Relaxed structures: R-3m GeSb2Te4(0001) on F-43m AlSb(111)B

4 cells of GeSb2Te4(0001) on 4 of AlSb(111)B, with [11-20] along [10-1]; the film is strained by +2.3% and +2.3% in the plane and −2.7% along its normal. The learned potential PET-MAD placed the film on the substrate, for up to three pairs of terminations. DFT then relaxed up to 6 Å on each side of the interface, with the rest of the substrate held and the rest of the film rigid, and the same atoms of each slab alone.

The strained slab of R-3m GeSb2Te4(0001) alone (8 Ge, 16 Sb and 32 Te atoms), relaxed in r2SCAN+rVV10:
56
Lattice="8.7189 0 0 4.3594 7.5508 0 0 0 38.4" pbc="T T F"
Te 2.158 1.262 7.239
Te 6.518 1.262 7.238
Te 4.338 5.038 7.239
Te 8.698 5.038 7.243
Sb 4.377 2.545 8.897
Sb 8.735 2.543 8.899
Sb 6.555 6.321 8.899
Sb 10.917 6.322 8.899
Te 4.335 0.002 10.858
Te 8.694 0.002 10.859
Te 6.514 3.777 10.858
Te 10.874 3.777 10.858
Ge 2.179 1.277 12.512
Ge 6.539 1.277 12.512
Ge 4.359 5.053 12.512
Ge 8.719 5.053 12.512
Te 4.359 2.533 14.169
Te 8.719 2.533 14.169
Te 6.539 6.308 14.169
Te 10.898 6.308 14.169
Sb 4.356 0.02 16.129
Sb 8.716 0.02 16.129
Sb 6.536 3.795 16.129
Sb 10.896 3.795 16.129
Te 2.178 1.276 17.783
Te 6.537 1.276 17.783
Te 4.357 5.051 17.783
Te 8.717 5.051 17.783
Te 4.364 2.528 20.612
Te 8.723 2.528 20.612
Te 6.544 6.304 20.612
Te 10.903 6.304 20.612
Sb 4.362 0.015 22.267
Sb 8.721 0.015 22.267
Sb 6.541 3.79 22.267
Sb 10.901 3.79 22.267
Te 2.182 1.272 24.228
Te 6.542 1.272 24.228
Te 4.362 5.047 24.228
Te 8.721 5.047 24.228
Ge 4.359 2.536 25.886
Ge 8.719 2.536 25.886
Ge 6.539 6.311 25.886
Ge 10.898 6.311 25.886
Te 4.363 0.016 27.513
Te 8.722 0.016 27.513
Te 6.543 3.792 27.513
Te 10.902 3.792 27.513
Sb 2.185 1.278 29.488
Sb 6.545 1.278 29.488
Sb 4.365 5.053 29.488
Sb 8.724 5.053 29.488
Te 4.364 2.531 31.142
Te 8.723 2.531 31.142
Te 6.544 6.307 31.142
Te 10.903 6.307 31.142

The interface (28 Al, 8 Ge, 44 Sb and 32 Te atoms), relaxed in r2SCAN+rVV10:
112
Lattice="8.7189 0 0 4.3594 7.5508 0 0 0 64" pbc="T T F"
Sb 10.893 6.286 6.575
Al 10.906 4.044 8.27
Al 8.959 7.416 8.271
Al 12.836 7.406 8.26
Sb 2.177 1.254 8.795
Al 6.551 3.777 9.202
Sb 6.549 1.226 9.491
Sb 4.338 5.048 9.493
Sb 8.759 5.053 9.495
Al 2.179 1.258 11.76
Al 6.539 1.267 12.128
Al 4.367 5.029 12.13
Al 8.71 5.029 12.131
Sb 4.359 2.517 12.91
Sb 8.719 2.517 12.91
Sb 6.539 6.292 12.91
Sb 10.899 6.292 12.91
Al 4.359 2.517 15.58
Al 8.719 2.517 15.58
Al 6.539 6.292 15.58
Al 10.899 6.292 15.58
Sb 0 0 16.469
Sb 4.359 0 16.469
Sb 2.18 3.775 16.469
Sb 6.539 3.775 16.469
Al 0 0 19.139
Al 4.359 0 19.139
Al 2.18 3.775 19.139
Al 6.539 3.775 19.139
Sb 2.18 1.258 20.029
Sb 6.539 1.258 20.029
Sb 4.359 5.034 20.029
Sb 8.719 5.034 20.029
Al 2.18 1.258 22.698
Al 6.539 1.258 22.698
Al 4.359 5.034 22.698
Al 8.719 5.034 22.698
Sb 4.359 2.517 23.588
Sb 8.719 2.517 23.588
Sb 6.539 6.292 23.588
Sb 10.899 6.292 23.588
Al 4.371 2.53 26.254
Al 8.708 2.533 26.257
Al 6.543 6.283 26.256
Al 10.909 6.304 26.259
Sb 4.342 0.019 27.138
Sb 2.182 3.759 27.14
Sb 6.538 3.781 27.126
Sb 0.034 0.025 27.155
Al 10.89 4.532 29.681
Al 9.363 7.181 29.68
Al 12.397 7.17 29.687
Al 6.534 3.785 29.775
Sb 6.519 1.36 30.94
Sb 4.426 4.985 30.941
Sb 8.631 4.995 30.937
Te 4.363 2.555 33.632
Te 8.773 2.549 33.66
Te 10.928 6.345 33.663
Te 6.564 6.378 33.663
Sb 0.061 0.075 35.324
Sb 4.425 0.082 35.309
Sb 2.248 3.85 35.306
Sb 6.614 3.857 35.343
Te 2.208 1.311 37.316
Te 6.555 1.33 37.289
Te 4.396 5.068 37.287
Te 8.72 5.071 37.278
Ge 4.39 2.578 38.926
Ge 8.749 2.578 38.926
Ge 6.57 6.353 38.926
Ge 10.929 6.353 38.926
Te 4.39 0.058 40.583
Te 8.749 0.058 40.583
Te 6.57 3.833 40.583
Te 10.929 3.833 40.583
Sb 2.208 1.32 42.543
Sb 6.567 1.32 42.543
Sb 4.387 5.096 42.543
Sb 8.747 5.096 42.543
Te 4.388 2.576 44.197
Te 8.748 2.576 44.197
Te 6.568 6.352 44.197
Te 10.927 6.352 44.197
Te 0.035 0.053 47.026
Te 4.395 0.053 47.026
Te 2.215 3.829 47.026
Te 6.574 3.829 47.026
Sb 2.213 1.315 48.681
Sb 6.572 1.315 48.681
Sb 4.393 5.09 48.681
Sb 8.752 5.09 48.681
Te 4.393 2.572 50.641
Te 8.752 2.572 50.641
Te 6.572 6.347 50.641
Te 10.932 6.347 50.641
Ge 4.39 0.061 52.299
Ge 8.749 0.061 52.299
Ge 6.57 3.836 52.299
Ge 10.929 3.836 52.299
Te 2.214 1.317 53.927
Te 6.573 1.317 53.927
Te 4.394 5.092 53.927
Te 8.753 5.092 53.927
Sb 4.396 2.578 55.901
Sb 8.755 2.578 55.901
Sb 6.575 6.354 55.901
Sb 10.935 6.354 55.901
Te 0.035 0.056 57.555
Te 4.395 0.056 57.555
Te 2.215 3.832 57.555
Te 6.574 3.832 57.555
